Relaxed crystal structures

TaOCl2 (C2/m), relaxed in HSE06+D3:
{"group": "C2/m", "cell": {"a": 12.755, "b": 3.818, "c": 6.617, "beta": 105.69}, "sites": [["Ta", "4i", 0.0003, 0, 0.2821], ["O", "4i", 0.5015, 0, 0.2692], ["Cl", "4i", 0.1365, 0, 0.0698], ["Cl", "4i", 0.158, 0, 0.584]]}

TaOAt2 (C2/m), relaxed in HSE06+D3:
{"group": "C2/m", "cell": {"a": 15.427, "b": 3.854, "c": 7.548, "beta": 105.58}, "sites": [["Ta", "4i", 0.0009, 0, 0.2981], ["O", "4i", 0.5012, 0, 0.2902], ["At", "4i", 0.1297, 0, 0.0693], ["At", "4i", 0.1607, 0, 0.592]]}

TaSI2 (C2/m), relaxed in HSE06+D3:
{"group": "C2/m", "cell": {"a": 6.658, "b": 11.185, "c": 6.724, "beta": 107.84}, "sites": [["Ta", "4g", 0, 0.1242, 0], ["S", "4i", 0.2245, 0, 0.2453], ["I", "8j", 0.2435, 0.328, 0.2451]]}

TaOF2 (Cmmm), relaxed in HSE06+D3:
{"group": "Cmmm", "cell": {"a": 10.696, "b": 6.184, "c": 3.803}, "sites": [["Ta", "4g", 0.1239, 0, 0], ["O", "4h", 0.1396, 0, 0.5], ["F", "4i", 0, 0.2592, 0], ["F", "4e", 0.25, 0.25, 0]]}

TaOCl2 (P2/m), relaxed in r2SCAN+rVV10:
{"group": "P2/m", "cell": {"a": 7.079, "b": 3.829, "c": 6.631, "beta": 104.47}, "sites": [["Ta", "2m", 0.0003, 0, 0.2819], ["O", "2n", 0.0012, 0.5, 0.2693], ["Cl", "2m", 0.2464, 0, 0.065], ["Cl", "2m", 0.2856, 0, 0.5771]]}

TaTeF2 (Immm), relaxed in HSE06+D3:
{"group": "Immm", "cell": {"a": 12.371, "b": 3.989, "c": 6.374}, "sites": [["Ta", "4i", 0, 0, 0.2739], ["F", "4j", 0, 0.5, 0.225], ["F", "4e", 0.0969, 0, 0], ["Te", "4f", 0.32, 0.5, 0]]}
